Relaxed crystal structures

CsAl3(Se2O5)3(SeO3)2 (P-62c), relaxed in r2SCAN+rVV10:
{"group": "P-62c", "cell": {"a": 10.365, "c": 10.335}, "sites": [["Cs", "2a", 0, 0, 0], ["Al", "6g", 0.4089, 0, 0], ["Se", "4f", "1/3", "2/3", 0.0287], ["Se", "6h", 0.1407, 0.3699, 0.25], ["Se", "6h", 0.4295, 0.37, 0.25], ["O", "6h", 0.025, 0.7707, 0.25], ["O", "12i", 0.0274, 0.2876, 0.1242], ["O", "12i", 0.0421, 0.5603, 0.1268], ["O", "12i", 0.2008, 0.5117, 0.5484]]}

Cs3PrSb2O6 (P-3m1), relaxed in r2SCAN+rVV10:
{"group": "P-3m1", "cell": {"a": 6.344, "c": 7.829}, "sites": [["Cs", "1a", 0, 0, 0], ["Cs", "2d", "1/3", "2/3", 0.3318], ["Pr", "1b", 0, 0, 0.5], ["Sb", "2d", "1/3", "2/3", 0.7951], ["O", "6i", 0.1776, 0.8224, 0.6785]]}

CsK2PrSb2O6 (P-3m1), relaxed in r2SCAN+rVV10:
{"group": "P-3m1", "cell": {"a": 6.216, "c": 7.665}, "sites": [["Cs", "1a", 0, 0, 0], ["K", "2d", "1/3", "2/3", 0.3652], ["Pr", "1b", 0, 0, 0.5], ["Sb", "2d", "1/3", "2/3", 0.8066], ["O", "6i", 0.1783, 0.8217, 0.6808]]}

CsK2PrSb2O6 (P-3), relaxed in r2SCAN+rVV10:
{"group": "P-3", "cell": {"a": 6.184, "c": 7.674}, "sites": [["Cs", "1a", 0, 0, 0], ["K", "2d", "1/3", "2/3", 0.3638], ["Pr", "1b", 0, 0, 0.5], ["Sb", "2d", "1/3", "2/3", 0.8037], ["O", "6g", 0.2273, 0.8697, 0.6797]]}

CsNa2PrSb2O6 (P-3), relaxed in r2SCAN+rVV10:
{"group": "P-3", "cell": {"a": 5.888, "c": 7.832}, "sites": [["Cs", "1a", 0, 0, 0], ["Na", "2d", "1/3", "2/3", 0.3967], ["Pr", "1b", 0, 0, 0.5], ["Sb", "2d", "1/3", "2/3", 0.7942], ["O", "6g", 0.2959, 0.9322, 0.6722]]}

Cs2Na2B10O17 (C2/c), relaxed in r2SCAN+rVV10:
{"group": "C2/c", "cell": {"a": 21.461, "b": 6.551, "c": 10.987, "beta": 106.61}, "sites": [["Cs", "8f", 0.0592, 0.1931, 0.0962], ["Na", "8f", 0.2329, 0.0416, 0.1827], ["B", "8f", 0.0547, 0.3042, 0.7351], ["B", "8f", 0.1455, 0.3221, 0.6406], ["B", "8f", 0.1562, 0.1333, 0.8499], ["B", "8f", 0.1672, 0.2261, 0.4362], ["B", "8f", 0.1816, 0.4233, 0.0063], ["O", "4e", 0, 0.5991, 0.25], ["O", "8f", 0.0773, 0.3655, 0.6378], ["O", "8f", 0.0836, 0.1547, 0.8179], ["O", "8f", 0.1444, 0.1792, 0.5357], ["O", "8f", 0.1731, 0.0855, 0.3497], ["O", "8f", 0.1749, 0.4802, 0.1213], ["O", "8f", 0.1821, 0.2212, 0.979], ["O", "8f", 0.1822, 0.2319, 0.7581], ["O", "8f", 0.1848, 0.4268, 0.4179]]}

CsYTe3O8 (R-3), relaxed in r2SCAN+rVV10:
{"group": "R-3", "cell": {"a": 7.284, "c": 28.86}, "sites": [["Cs", "6c", 0, 0, 0.1423], ["Y", "3a", 0, 0, 0], ["Y", "3b", 0, 0, 0.5], ["Te", "18f", 0.0018, 0.503, 0.9411], ["O", "6c", 0, 0, 0.2609], ["O", "6c", 0, 0, 0.3817], ["O", "18f", 0.0057, 0.2499, 0.9508], ["O", "18f", 0.0409, 0.5101, 0.1223]]}

CsPr(TeO3)2 (P-3m1), relaxed in r2SCAN+rVV10:
{"group": "P-3m1", "cell": {"a": 6.128, "c": 7.924}, "sites": [["Cs", "1a", 0, 0, 0], ["Pr", "1b", 0, 0, 0.5], ["Te", "2d", "1/3", "2/3", 0.2156], ["O", "6i", 0.1754, 0.8246, 0.3135]]}
